Relaxed structures from a DFT study of interstitial Li at the I2 stacking fault on (0001) in AlN (P63mc)

They can include metastable forms and reference structures, such as a clean host or a free molecule. Learned potentials proposed many of the starting structures, and made any amorphous part.

A guest at one site (Al120LiN120, charge +1), relaxed in r2SCAN:
241
Lattice="9.3213 -5.3817 0 0 10.7633 0 -1.5536 -0.8969 24.9637" pbc="T T T"
N 4.658 -2.689 1.872
N 7.765 -2.688 1.872
N -0.003 0.003 1.872
N 3.104 0.002 1.872
N 6.212 0.002 1.872
N 1.55 2.694 1.872
N 4.658 2.693 1.872
N 7.765 2.694 1.872
N -0.003 5.384 1.872
N 3.104 5.384 1.872
N 6.211 5.384 1.872
N 1.551 8.075 1.872
Al 6.212 -3.586 2.468
Al 1.551 -0.895 2.468
Al 4.658 -0.895 2.467
Al 7.765 -0.895 2.468
Al -0.003 1.796 2.468
Al 3.104 1.796 2.468
Al 6.212 1.796 2.468
Al 1.551 4.487 2.468
Al 4.658 4.487 2.468
Al 7.765 4.487 2.468
Al -0.003 7.178 2.468
Al 3.104 7.178 2.468
N 6.212 -3.585 4.363
N 1.551 -0.895 4.362
N 4.658 -0.895 4.362
N 7.765 -0.895 4.363
N -0.003 1.796 4.363
N 3.104 1.796 4.362
N 6.211 1.796 4.363
N 1.551 4.487 4.363
N 4.658 4.488 4.363
N 7.765 4.487 4.362
N -0.003 7.178 4.363
N 3.104 7.178 4.363
Al 4.658 -2.688 4.953
Al 7.765 -2.688 4.954
Al -0.003 0.002 4.953
Al 3.104 0.002 4.953
Al 6.211 0.002 4.953
Al 1.551 2.694 4.953
Al 4.658 2.694 4.953
Al 7.765 2.693 4.954
Al -0.003 5.384 4.954
Al 3.104 5.384 4.954
Al 6.211 5.384 4.954
Al 1.55 8.075 4.953
N 4.658 -2.688 6.85
N 7.765 -2.689 6.852
N -0.003 0.002 6.851
N 3.104 0.002 6.851
N 6.212 0.002 6.85
N 1.551 2.694 6.851
N 4.657 2.694 6.85
N 7.765 2.693 6.852
N -0.003 5.384 6.851
N 3.104 5.384 6.852
N 6.211 5.384 6.851
N 1.55 8.075 6.851
Al 6.211 -3.586 7.438
Al 1.551 -0.895 7.437
Al 4.658 -0.895 7.437
Al 7.765 -0.894 7.438
Al -0.002 1.796 7.436
Al 3.104 1.797 7.437
Al 6.21 1.796 7.436
Al 1.55 4.487 7.438
Al 4.658 4.487 7.438
Al 7.765 4.487 7.438
Al -0.003 7.178 7.438
Al 3.104 7.179 7.436
N 6.212 -3.586 9.34
N 1.551 -0.895 9.338
N 4.658 -0.895 9.338
N 7.765 -0.895 9.34
N 0 1.794 9.336
N 3.104 1.796 9.338
N 6.208 1.794 9.336
N 1.551 4.487 9.34
N 4.658 4.487 9.34
N 7.765 4.487 9.34
N -0.003 7.178 9.34
N 3.104 7.181 9.336
Al 4.658 -2.688 9.921
Al 7.769 -2.691 9.917
Al -0.002 0.002 9.921
Al 3.104 0.002 9.918
Al 6.211 0.002 9.921
Al 1.551 2.692 9.921
Al 4.657 2.692 9.921
Al 7.761 2.691 9.917
Al -0.003 5.384 9.925
Al 3.104 5.389 9.917
Al 6.211 5.384 9.925
Al 1.551 8.076 9.921
N 4.66 -2.684 11.841
N 7.777 -2.696 11.832
N 0.001 -0.001 11.841
N 3.105 0.002 11.837
N 6.209 -0.002 11.841
N 1.556 2.692 11.841
N 4.654 2.692 11.841
N 7.754 2.686 11.831
N -0.002 5.384 11.843
N 3.105 5.397 11.831
N 6.212 5.384 11.843
N 1.55 8.079 11.841
Al 7.769 -4.486 12.437
Al 3.105 -1.788 12.431
Al 6.229 -1.802 12.413
Al 1.554 0.897 12.431
Al 4.655 0.897 12.431
Al 7.762 0.895 12.437
Al 0.002 3.589 12.437
Al 3.105 3.61 12.413
Al 6.207 3.589 12.437
Al 1.55 6.285 12.437
Al 4.66 6.285 12.437
Al -0.019 8.962 12.413
N 6.261 -1.82 14.329
N 3.105 3.645 14.329
N -0.05 8.943 14.329
N 7.777 -4.493 14.353
N 3.105 -1.768 14.369
N 1.573 0.887 14.369
N 4.638 0.886 14.369
N 7.755 0.889 14.353
N 0.012 3.584 14.353
N 6.198 3.585 14.353
N 1.549 6.295 14.353
N 4.662 6.295 14.353
Al 1.463 -0.947 14.883
Al 4.748 -0.947 14.883
Al 3.105 1.898 14.883
Al 6.227 -3.602 14.957
Al 7.787 -0.9 14.957
Al 0.001 1.794 14.962
Al 6.209 1.794 14.962
Al 1.545 4.507 14.957
Al 4.665 4.507 14.957
Al 7.745 4.482 14.957
Al -0.016 7.161 14.957
Al 3.105 7.181 14.962
Li 3.105 0.002 16.065
N 1.582 -0.878 16.83
N 4.629 -0.878 16.83
N 3.105 1.761 16.83
N 6.202 -3.581 16.853
N 7.757 -0.889 16.853
N -0.019 1.806 16.859
N 6.23 1.805 16.859
N 1.551 4.475 16.853
N 4.659 4.475 16.853
N 7.775 4.493 16.853
N 0.008 7.182 16.853
N 3.105 7.157 16.859
Al 7.753 -4.478 17.46
Al 3.105 -1.861 17.509
Al 6.204 -1.787 17.453
Al 1.493 0.933 17.51
Al 4.718 0.933 17.509
Al 7.779 0.904 17.461
Al -0.013 3.598 17.46
Al 3.105 3.58 17.454
Al 6.223 3.598 17.46
Al 1.55 6.267 17.46
Al 4.661 6.267 17.461
Al 0.006 8.976 17.454
N 6.204 -1.787 19.343
N 3.105 3.58 19.343
N 0.006 8.976 19.343
N 7.763 -4.48 19.351
N 3.105 -1.798 19.371
N 1.546 0.902 19.371
N 4.664 0.902 19.371
N 7.768 0.902 19.351
N -0.006 3.59 19.351
N 6.216 3.59 19.351
N 1.553 6.277 19.351
N 4.657 6.277 19.351
Al 6.208 -3.585 19.956
Al 1.549 -0.897 19.973
Al 4.661 -0.897 19.973
Al 7.763 -0.892 19.956
Al -0.014 1.803 19.97
Al 3.105 1.799 19.973
Al 6.224 1.803 19.97
Al 1.55 4.483 19.956
Al 4.66 4.483 19.956
Al 7.768 4.489 19.956
Al 0.002 7.178 19.956
Al 3.105 7.163 19.97
N 6.211 -3.584 21.845
N 7.764 -0.895 21.845
N 1.552 4.485 21.845
N 4.658 4.485 21.845
N 7.767 4.487 21.845
N -0.001 7.179 21.845
N 1.551 -0.895 21.854
N 4.658 -0.895 21.854
N -0.004 1.797 21.853
N 3.105 1.796 21.854
N 6.214 1.797 21.853
N 3.105 7.175 21.853
Al 7.763 -4.483 22.453
Al 3.105 -1.794 22.458
Al 6.213 -1.793 22.455
Al 1.55 0.9 22.458
Al 4.66 0.9 22.458
Al 7.768 0.899 22.453
Al -0.003 3.592 22.453
Al 3.105 3.591 22.455
Al 6.213 3.592 22.453
Al 1.55 6.279 22.453
Al 4.66 6.279 22.453
Al -0.004 8.971 22.455
N 7.764 -4.483 24.342
N 3.105 -1.792 24.345
N 6.212 -1.792 24.344
N 1.551 0.899 24.345
N 4.658 0.899 24.345
N 7.766 0.899 24.342
N -0.003 3.591 24.342
N 3.104 3.591 24.344
N 6.212 3.591 24.342
N 1.55 6.28 24.342
N 4.659 6.28 24.342
N -0.003 8.971 24.344
Al 7.765 -6.276 24.944
Al 6.211 -3.586 24.944
Al 1.551 -0.895 24.945
Al 4.658 -0.895 24.945
Al 7.765 -0.894 24.944
Al -0.004 1.797 24.943
Al 3.104 1.797 24.945
Al 6.213 1.797 24.943
Al 1.551 4.487 24.944
Al 4.658 4.487 24.944
Al -0.002 7.177 24.944
Al 3.105 7.177 24.944

A guest at one site (Al120LiN120, charge +1), relaxed in r2SCAN:
241
Lattice="9.3213 -5.3817 0 0 10.7633 0 -1.5536 -0.8969 24.9637" pbc="T T T"
N 4.662 -2.689 1.873
N 7.77 -2.691 1.873
N 0.002 0.001 1.875
N 3.108 0.001 1.876
N 6.215 0.001 1.875
N 1.556 2.691 1.876
N 4.661 2.691 1.876
N 7.768 2.691 1.873
N 0.002 5.381 1.873
N 3.108 5.381 1.875
N 6.214 5.381 1.873
N 1.555 8.074 1.873
Al 6.215 -3.587 2.458
Al 1.555 -0.896 2.462
Al 4.661 -0.896 2.462
Al 7.769 -0.897 2.458
Al 0.002 1.795 2.462
Al 3.108 1.794 2.465
Al 6.215 1.795 2.462
Al 1.555 4.484 2.462
Al 4.662 4.484 2.462
Al 7.769 4.485 2.458
Al 0.001 7.176 2.458
Al 3.108 7.176 2.458
N 6.215 -3.587 4.357
N 1.556 -0.896 4.365
N 4.66 -0.896 4.365
N 7.769 -0.897 4.357
N 0.002 1.795 4.365
N 3.108 1.794 4.37
N 6.214 1.795 4.365
N 1.554 4.484 4.365
N 4.662 4.484 4.365
N 7.769 4.485 4.357
N 0.001 7.176 4.357
N 3.108 7.176 4.357
Al 4.662 -2.693 4.942
Al 7.767 -2.689 4.942
Al -0.001 -0.001 4.941
Al 6.217 -0.001 4.941
Al 7.771 2.693 4.942
Al -0.001 5.383 4.942
Al 3.108 5.384 4.941
Al 6.218 5.383 4.942
Al 1.555 8.07 4.942
Al 3.108 -0.001 4.95
Al 1.554 2.692 4.95
Al 4.663 2.692 4.95
N 4.662 -2.694 6.843
N 7.766 -2.689 6.843
N -0.003 -0.002 6.843
N 6.219 -0.002 6.843
N 7.772 2.693 6.843
N -0.002 5.384 6.843
N 3.108 5.386 6.843
N 6.218 5.384 6.843
N 1.554 8.069 6.843
N 3.108 0 6.863
N 1.554 2.692 6.863
N 4.662 2.692 6.863
Al 6.215 -3.587 7.43
Al 1.544 -0.905 7.419
Al 4.672 -0.905 7.419
Al 7.771 -0.898 7.431
Al -0.011 1.789 7.419
Al 3.108 1.794 7.432
Al 6.228 1.789 7.419
Al 1.553 4.498 7.419
Al 4.663 4.498 7.419
Al 7.766 4.484 7.431
Al 0.001 7.176 7.43
Al 3.108 7.179 7.431
N 6.215 -3.587 9.334
N 1.538 -0.91 9.324
N 4.678 -0.91 9.324
N 7.773 -0.899 9.336
N -0.019 1.787 9.324
N 6.236 1.787 9.324
N 1.551 4.506 9.324
N 4.665 4.506 9.324
N 7.765 4.483 9.336
N 0.001 7.176 9.334
N 3.108 7.181 9.336
N 3.108 1.794 9.361
Al 4.667 -2.7 9.928
Al 7.758 -2.69 9.928
Al 3.108 -0.079 9.855
Al -0.008 -0.005 9.926
Al 6.224 -0.005 9.926
Al 1.486 2.731 9.855
Al 4.73 2.731 9.855
Al 7.78 2.691 9.928
Al -0.005 5.391 9.928
Al 3.108 5.392 9.926
Al 6.221 5.391 9.928
Al 1.55 8.063 9.928
Li 3.108 1.794 11.203
N 4.664 -2.676 11.839
N 7.78 -2.7 11.839
N -0.024 -0.014 11.841
N 3.108 0.036 11.825
N 6.24 -0.014 11.841
N 1.586 2.673 11.825
N 4.631 2.673 11.825
N 7.757 2.682 11.839
N 0.015 5.377 11.839
N 3.108 5.41 11.841
N 6.202 5.377 11.839
N 1.552 8.087 11.839
Al 7.752 -4.49 12.458
Al 3.108 -1.785 12.451
Al 6.229 -1.806 12.458
Al 1.479 0.854 12.513
Al 4.737 0.854 12.513
Al 7.786 0.891 12.458
Al 0.008 3.584 12.451
Al 6.208 3.584 12.451
Al 3.108 3.675 12.513
Al 1.551 6.297 12.458
Al 4.665 6.297 12.458
Al -0.013 8.958 12.458
N 7.766 -4.486 14.36
N 3.108 -1.786 14.354
N 6.218 -1.795 14.36
N 1.547 0.893 14.38
N 4.67 0.893 14.38
N 7.772 0.896 14.36
N 0.008 3.584 14.354
N 3.108 3.597 14.38
N 6.209 3.584 14.354
N 1.555 6.282 14.36
N 4.662 6.282 14.36
N -0.002 8.968 14.36
Al 6.215 -3.588 14.98
Al 1.551 -0.907 14.989
Al 4.665 -0.907 14.989
Al 7.772 -0.898 14.976
Al -0.01 1.796 14.989
Al 3.108 1.794 14.983
Al 6.226 1.796 14.989
Al 1.547 4.494 14.989
Al 4.669 4.494 14.989
Al 7.766 4.483 14.976
Al 0.001 7.176 14.98
Al 3.108 7.179 14.976
N 6.215 -3.587 16.868
N 1.554 -0.899 16.872
N 4.662 -0.899 16.872
N 7.77 -0.897 16.865
N -0.001 1.795 16.872
N 3.108 1.794 16.867
N 6.217 1.795 16.872
N 1.553 4.486 16.872
N 4.663 4.486 16.872
N 7.767 4.484 16.865
N 0.001 7.176 16.868
N 3.108 7.177 16.865
Al 7.767 -4.486 17.474
Al 3.108 -1.795 17.477
Al 6.218 -1.795 17.474
Al 1.554 0.897 17.474
Al 4.663 0.897 17.474
Al 7.771 0.896 17.474
Al 0 3.589 17.477
Al 3.108 3.589 17.474
Al 6.216 3.589 17.477
Al 1.555 6.281 17.474
Al 4.661 6.281 17.474
Al -0.001 8.969 17.474
N 7.768 -4.485 19.364
N 3.108 -1.794 19.365
N 6.216 -1.794 19.364
N 1.555 0.897 19.363
N 4.662 0.897 19.363
N 7.769 0.896 19.364
N 0.001 3.588 19.365
N 3.108 3.588 19.363
N 6.216 3.588 19.365
N 1.555 6.28 19.364
N 4.661 6.28 19.364
N 0 8.97 19.364
Al 6.215 -3.587 19.965
Al 1.554 -0.897 19.964
Al 4.662 -0.897 19.964
Al 7.769 -0.897 19.966
Al 0.001 1.794 19.964
Al 3.108 1.794 19.964
Al 6.216 1.794 19.964
Al 1.555 4.485 19.964
Al 4.662 4.485 19.964
Al 7.769 4.485 19.966
Al 0.001 7.176 19.965
Al 3.108 7.176 19.966
N 6.215 -3.587 21.857
N 1.554 -0.896 21.856
N 4.662 -0.897 21.857
N 7.769 -0.897 21.858
N 0.001 1.794 21.856
N 3.108 1.794 21.856
N 6.215 1.794 21.857
N 1.555 4.485 21.857
N 4.662 4.485 21.857
N 7.769 4.485 21.858
N 0.001 7.176 21.857
N 3.108 7.176 21.858
Al 7.769 -4.484 22.453
Al 3.108 -1.793 22.453
Al 6.215 -1.794 22.453
Al 1.555 0.897 22.453
Al 4.661 0.897 22.453
Al 7.769 0.897 22.453
Al 0.001 3.588 22.453
Al 3.108 3.588 22.453
Al 6.215 3.588 22.453
Al 1.555 6.279 22.453
Al 4.662 6.279 22.453
Al 0.001 8.97 22.453
N 7.769 -4.484 24.348
N 3.108 -1.793 24.348
N 6.215 -1.793 24.349
N 1.555 0.897 24.348
N 4.661 0.897 24.348
N 7.769 0.897 24.348
N 0.001 3.587 24.348
N 3.108 3.588 24.348
N 6.216 3.588 24.348
N 1.555 6.279 24.349
N 4.662 6.279 24.348
N 0.002 8.97 24.348
Al 3.108 -3.587 24.939
Al 6.216 -3.588 24.939
Al -1.552 -0.896 24.94
Al 1.555 -0.896 24.941
Al 4.661 -0.896 24.94
Al 0.002 1.794 24.941
Al 3.108 1.794 24.941
Al 6.215 1.794 24.939
Al -1.552 4.485 24.939
Al 1.555 4.484 24.94
Al 4.661 4.485 24.939
Al 0.001 7.176 24.939

A guest at one site (Al120LiN120, charge +1), relaxed in r2SCAN:
241
Lattice="9.3213 -5.3817 0 0 10.7633 0 -1.5536 -0.8969 24.9637" pbc="T T T"
N 4.661 -2.69 1.876
N 7.768 -2.69 1.876
N 0 0.001 1.876
N 3.107 0.001 1.876
N 6.215 0.001 1.876
N 1.554 2.691 1.876
N 4.661 2.691 1.876
N 7.768 2.692 1.876
N 0 5.383 1.876
N 3.107 5.382 1.876
N 6.215 5.382 1.876
N 1.554 8.074 1.876
Al 6.215 -3.587 2.467
Al 1.554 -0.896 2.468
Al 4.661 -0.896 2.467
Al 7.768 -0.896 2.467
Al 0 1.795 2.468
Al 3.107 1.794 2.467
Al 6.215 1.795 2.467
Al 1.554 4.485 2.467
Al 4.661 4.486 2.467
Al 7.768 4.486 2.468
Al 0 7.177 2.467
Al 3.107 7.176 2.467
N 6.215 -3.587 4.365
N 1.554 -0.896 4.366
N 4.661 -0.896 4.364
N 7.768 -0.897 4.364
N 0 1.794 4.366
N 3.107 1.794 4.365
N 6.215 1.795 4.364
N 1.554 4.485 4.364
N 4.661 4.486 4.364
N 7.768 4.486 4.366
N 0 7.177 4.365
N 3.107 7.177 4.364
Al 4.661 -2.69 4.95
Al 6.215 0.001 4.949
Al 4.661 2.691 4.95
Al 0 5.383 4.95
Al 3.107 5.382 4.949
Al 7.768 -2.69 4.952
Al 0 0.001 4.953
Al 3.107 0 4.952
Al 1.554 2.692 4.952
Al 7.768 2.692 4.952
Al 6.215 5.382 4.952
Al 1.554 8.074 4.952
N 4.662 -2.691 6.849
N 6.215 0.001 6.848
N 4.66 2.691 6.849
N 0 5.384 6.849
N 3.107 5.382 6.848
N 7.769 -2.69 6.854
N 0 0.001 6.855
N 3.107 0 6.854
N 1.553 2.692 6.854
N 7.767 2.692 6.854
N 6.215 5.381 6.854
N 1.555 8.074 6.854
Al 6.214 -3.587 7.433
Al 1.554 -0.896 7.436
Al 4.664 -0.898 7.432
Al 7.769 -0.893 7.432
Al 0 1.794 7.436
Al 3.108 1.795 7.433
Al 6.212 1.793 7.432
Al 1.553 4.489 7.432
Al 4.658 4.483 7.432
Al 7.768 4.486 7.436
Al 0 7.176 7.433
Al 3.111 7.175 7.432
N 6.216 -3.588 9.337
N 1.553 -0.896 9.345
N 4.666 -0.9 9.334
N 7.769 -0.89 9.334
N 0 1.794 9.345
N 3.106 1.794 9.337
N 6.209 1.793 9.334
N 1.553 4.492 9.334
N 4.656 4.481 9.334
N 7.769 4.486 9.345
N 0 7.178 9.337
N 3.113 7.174 9.334
Al 4.664 -2.692 9.922
Al 7.766 -2.68 9.908
Al 0 0.001 9.919
Al 3.117 -0.003 9.908
Al 6.215 0.001 9.921
Al 1.556 2.702 9.908
Al 4.658 2.69 9.922
Al 7.76 2.685 9.908
Al 0 5.386 9.922
Al 3.107 5.382 9.921
Al 6.205 5.379 9.908
Al 1.562 8.067 9.908
N 4.663 -2.691 11.84
N 7.763 -2.671 11.827
N 3.127 -0.004 11.827
N 6.215 0.001 11.838
N 1.559 2.711 11.827
N 4.659 2.69 11.84
N 7.754 2.677 11.827
N 0 5.385 11.84
N 3.107 5.382 11.838
N 6.195 5.377 11.827
N 1.568 8.059 11.827
N 0 0.001 11.868
Al 7.698 -4.443 12.38
Al 3.114 -1.797 12.441
Al 6.208 -1.784 12.443
Al 1.624 0.938 12.38
Al 4.672 0.899 12.443
Al 7.763 0.887 12.443
Al 0 3.596 12.441
Al 3.114 3.598 12.443
Al 6.208 3.585 12.441
Al 1.559 6.269 12.443
Al 4.65 6.28 12.443
Al 0 8.889 12.38
Li 0 0.001 13.716
N 7.8 -4.502 14.344
N 1.522 0.879 14.344
N 0 9.007 14.344
N 3.13 -1.806 14.355
N 6.229 -1.798 14.354
N 4.649 0.888 14.354
N 7.766 0.912 14.354
N 0 3.615 14.355
N 3.093 3.583 14.354
N 6.192 3.575 14.355
N 1.556 6.294 14.354
N 4.673 6.27 14.354
Al 6.221 -3.591 14.966
Al 1.629 -0.939 15.03
Al 4.678 -0.904 14.972
Al 7.766 -0.878 14.972
Al 3.101 1.791 14.966
Al 6.2 1.784 14.972
Al 0 1.881 15.03
Al 7.693 4.442 15.03
Al 1.556 4.504 14.972
Al 4.644 4.478 14.972
Al 0 7.184 14.966
Al 3.122 7.166 14.972
N 6.223 -3.592 16.856
N 1.562 -0.901 16.888
N 4.664 -0.9 16.863
N 7.77 -0.892 16.863
N 0 1.804 16.888
N 3.099 1.79 16.856
N 6.21 1.794 16.863
N 1.552 4.49 16.863
N 4.658 4.481 16.863
N 7.76 4.481 16.888
N 0 7.186 16.856
N 3.112 7.176 16.863
Al 7.765 -4.482 17.486
Al 3.123 -1.802 17.487
Al 6.219 -1.794 17.468
Al 1.557 0.9 17.486
Al 4.658 0.894 17.468
Al 7.767 0.902 17.468
Al 0 3.606 17.487
Al 3.103 3.588 17.468
Al 6.2 3.58 17.487
Al 1.556 6.284 17.468
Al 4.664 6.276 17.468
Al 0 8.966 17.486
N 7.768 -4.484 19.367
N 3.111 -1.795 19.368
N 6.216 -1.794 19.358
N 1.554 0.898 19.367
N 4.659 0.897 19.358
N 7.768 0.9 19.358
N 0 3.592 19.368
N 3.106 3.587 19.358
N 6.211 3.587 19.368
N 1.554 6.281 19.358
N 4.663 6.279 19.358
N 0 8.97 19.367
Al 6.213 -3.586 19.968
Al 1.556 -0.897 19.971
Al 4.664 -0.896 19.967
Al 7.767 -0.894 19.967
Al 0 1.797 19.971
Al 3.109 1.795 19.968
Al 6.213 1.792 19.967
Al 1.556 4.488 19.967
Al 4.658 4.486 19.967
Al 7.766 4.484 19.971
Al 0 7.175 19.968
Al 3.109 7.174 19.967
N 6.214 -3.587 21.857
N 1.554 -0.896 21.858
N 4.662 -0.896 21.856
N 7.767 -0.895 21.856
N 0 1.795 21.858
N 3.108 1.795 21.857
N 6.214 1.794 21.856
N 1.555 4.486 21.856
N 4.66 4.486 21.856
N 7.768 4.485 21.858
N 0 7.176 21.857
N 3.108 7.175 21.856
Al 7.768 -4.484 22.458
Al 3.109 -1.794 22.457
Al 6.215 -1.793 22.458
Al 1.554 0.898 22.458
Al 4.661 0.897 22.458
Al 7.768 0.898 22.458
Al 0 3.59 22.457
Al 3.107 3.589 22.458
Al 6.214 3.588 22.457
Al 1.554 6.279 22.458
Al 4.661 6.279 22.458
Al 0 8.97 22.458
N 7.768 -4.484 24.349
N 3.108 -1.793 24.349
N 6.215 -1.793 24.349
N 1.554 0.898 24.349
N 4.661 0.898 24.349
N 7.768 0.898 24.349
N 0 3.589 24.349
N 3.107 3.589 24.349
N 6.214 3.588 24.348
N 1.554 6.28 24.349
N 4.661 6.279 24.349
N 0 8.97 24.349
Al 7.768 -6.278 24.945
Al 3.108 -3.587 24.945
Al 6.215 -3.587 24.945
Al 1.554 -0.896 24.945
Al 4.661 -0.896 24.945
Al 0 1.795 24.945
Al 3.107 1.795 24.945
Al 6.215 1.795 24.945
Al -1.553 4.486 24.945
Al 1.554 4.486 24.945
Al 4.661 4.485 24.945
Al 0 7.176 24.945

A guest at one site (Al120LiN120, charge +1), relaxed in r2SCAN:
241
Lattice="9.3213 -5.3817 0 0 10.7633 0 -1.5536 -0.8969 24.9637" pbc="T T T"
N 4.66 -2.689 1.869
N 7.768 -2.691 1.875
N 0.002 0.001 1.879
N 3.106 0.001 1.879
N 6.212 0 1.869
N 1.554 2.689 1.879
N 4.661 2.691 1.875
N 7.769 2.693 1.869
N 0.001 5.38 1.869
N 3.106 5.38 1.869
N 6.217 5.382 1.869
N 1.554 8.073 1.875
Al 6.211 -3.588 2.45
Al 7.767 -0.893 2.45
Al 6.218 1.794 2.45
Al 4.662 4.488 2.45
Al -0.002 7.173 2.45
Al 3.11 7.173 2.45
Al 1.554 -0.898 2.46
Al 4.661 -0.897 2.457
Al -0.001 1.795 2.46
Al 3.109 1.795 2.46
Al 1.554 4.485 2.457
Al 7.768 4.485 2.457
N 6.206 -3.587 4.351
N 1.554 -0.903 4.373
N 4.658 -0.895 4.363
N 7.763 -0.89 4.351
N -0.005 1.797 4.373
N 3.113 1.797 4.373
N 6.223 1.795 4.351
N 1.554 4.481 4.363
N 4.666 4.492 4.351
N 7.771 4.487 4.363
N -0.003 7.168 4.351
N 3.111 7.168 4.351
Al 4.656 -2.691 4.942
Al 7.747 -2.679 4.918
Al 0 0 4.943
Al 3.108 0 4.943
Al 6.212 0.005 4.942
Al 1.554 2.692 4.943
Al 4.682 2.703 4.918
Al 7.773 2.691 4.942
Al -0.003 5.378 4.942
Al 3.11 5.378 4.942
Al 6.217 5.387 4.942
Al 1.554 8.049 4.918
N 4.646 -2.687 6.846
N 7.718 -2.662 6.821
N 6.204 0.011 6.846
N 4.711 2.72 6.821
N 7.783 2.695 6.846
N -0.004 5.367 6.846
N 3.111 5.367 6.846
N 6.225 5.393 6.846
N 1.554 8.015 6.821
N 0.02 0.012 6.864
N 3.088 0.012 6.864
N 1.554 2.668 6.864
Al 6.193 -3.583 7.439
Al 1.554 -0.999 7.357
Al 4.659 -0.896 7.444
Al 7.753 -0.88 7.439
Al -0.088 1.845 7.357
Al 3.196 1.845 7.357
Al 6.236 1.799 7.439
Al 1.554 4.483 7.444
Al 4.676 4.501 7.439
Al 7.77 4.486 7.444
Al -0.006 7.155 7.439
Al 3.114 7.155 7.439
Li 1.554 0.897 8.546
N 6.224 -3.593 9.336
N 1.554 -0.863 9.311
N 4.68 -0.908 9.342
N 7.778 -0.902 9.336
N 0.029 1.777 9.311
N 3.078 1.777 9.311
N 6.206 1.788 9.336
N 1.554 4.507 9.342
N 4.652 4.48 9.336
N 7.749 4.474 9.342
N 0 7.186 9.336
N 3.108 7.186 9.336
Al 4.671 -2.7 9.945
Al 7.776 -2.695 9.937
Al 6.228 -0.004 9.945
Al 4.653 2.686 9.937
Al 7.758 2.682 9.945
Al -0.003 5.395 9.945
Al 3.11 5.395 9.945
Al 6.201 5.378 9.945
Al 1.554 8.082 9.937
Al -0.059 -0.034 9.99
Al 3.167 -0.034 9.99
Al 1.554 2.76 9.99
N 4.663 -2.692 11.847
N 7.775 -2.695 11.839
N 6.217 -0.001 11.847
N 4.654 2.687 11.839
N 7.766 2.689 11.847
N 0 5.385 11.847
N 3.108 5.385 11.847
N 6.212 5.381 11.847
N 1.554 8.081 11.839
N -0.005 -0.003 11.862
N 3.113 -0.003 11.862
N 1.554 2.697 11.862
Al 7.759 -4.483 12.473
Al 3.111 -1.802 12.473
Al 6.218 -1.795 12.462
Al 1.554 0.897 12.471
Al 4.67 0.899 12.473
Al 7.768 0.897 12.468
Al -0.005 3.595 12.473
Al 3.113 3.595 12.473
Al 6.211 3.586 12.462
Al 1.554 6.282 12.462
Al 4.661 6.279 12.468
Al -0.003 8.961 12.473
N 7.767 -4.484 14.368
N 3.108 -1.795 14.369
N 6.216 -1.794 14.363
N 1.554 0.897 14.366
N 4.662 0.898 14.369
N 7.768 0.897 14.367
N -0.001 3.589 14.369
N 3.109 3.589 14.369
N 6.213 3.587 14.363
N 1.554 6.28 14.363
N 4.661 6.279 14.367
N 0 8.968 14.368
Al 6.213 -3.587 14.983
Al 1.554 -0.898 14.983
Al 4.663 -0.898 14.981
Al 7.767 -0.896 14.983
Al 0 1.795 14.983
Al 3.108 1.795 14.983
Al 6.216 1.795 14.983
Al 1.554 4.487 14.981
Al 4.662 4.486 14.983
Al 7.766 4.484 14.981
Al 0 7.174 14.983
Al 3.107 7.174 14.983
N 6.214 -3.587 16.872
N 1.554 -0.897 16.872
N 4.661 -0.897 16.871
N 7.768 -0.897 16.873
N 0 1.794 16.872
N 3.107 1.794 16.872
N 6.215 1.795 16.873
N 1.554 4.485 16.871
N 4.662 4.485 16.873
N 7.768 4.485 16.871
N 0.001 7.175 16.872
N 3.107 7.175 16.873
Al 7.768 -4.485 17.472
Al 3.108 -1.794 17.472
Al 6.214 -1.794 17.473
Al 1.554 0.897 17.473
Al 4.661 0.897 17.472
Al 7.768 0.897 17.473
Al 0 3.588 17.472
Al 3.108 3.588 17.472
Al 6.215 3.588 17.473
Al 1.554 6.279 17.473
Al 4.661 6.279 17.473
Al 0 8.97 17.472
N 7.768 -4.485 19.365
N 3.107 -1.793 19.365
N 6.214 -1.794 19.366
N 1.554 0.897 19.365
N 4.661 0.897 19.365
N 7.768 0.897 19.366
N 0 3.588 19.365
N 3.107 3.588 19.365
N 6.215 3.588 19.366
N 1.554 6.279 19.366
N 4.661 6.279 19.366
N 0 8.97 19.365
Al 6.215 -3.588 19.962
Al 1.554 -0.897 19.961
Al 4.661 -0.897 19.962
Al 7.768 -0.897 19.961
Al 0 1.794 19.961
Al 3.107 1.794 19.961
Al 6.215 1.794 19.962
Al 1.554 4.485 19.962
Al 4.661 4.485 19.962
Al 7.768 4.485 19.962
Al 0 7.176 19.962
Al 3.107 7.176 19.961
N 6.215 -3.588 21.857
N 1.553 -0.896 21.857
N 4.661 -0.897 21.858
N 7.768 -0.897 21.858
N 0 1.794 21.857
N 3.107 1.794 21.857
N 6.215 1.794 21.858
N 1.554 4.485 21.858
N 4.661 4.485 21.858
N 7.769 4.485 21.858
N 0 7.176 21.857
N 3.107 7.176 21.857
Al 7.768 -4.485 22.45
Al 3.107 -1.793 22.448
Al 6.214 -1.794 22.448
Al 1.554 0.897 22.45
Al 4.661 0.898 22.448
Al 7.768 0.897 22.448
Al 0 3.587 22.448
Al 3.108 3.588 22.448
Al 6.215 3.589 22.448
Al 1.554 6.279 22.448
Al 4.661 6.279 22.448
Al 0 8.97 22.45
N 7.769 -4.485 24.35
N 3.106 -1.793 24.347
N 6.214 -1.794 24.347
N 1.553 0.897 24.35
N 4.661 0.898 24.347
N 7.769 0.897 24.347
N 0 3.586 24.347
N 3.108 3.588 24.347
N 6.216 3.589 24.347
N 1.553 6.279 24.347
N 4.661 6.28 24.347
N 0 8.97 24.35
Al 6.215 -3.588 24.935
Al -1.553 -0.896 24.938
Al 1.553 -0.896 24.938
Al 4.66 -0.897 24.932
Al 7.769 -0.898 24.932
Al 0 1.794 24.938
Al 3.107 1.794 24.935
Al 6.215 1.795 24.932
Al 1.553 4.484 24.932
Al 4.662 4.485 24.932
Al 0 7.176 24.935
Al 3.107 7.177 24.932
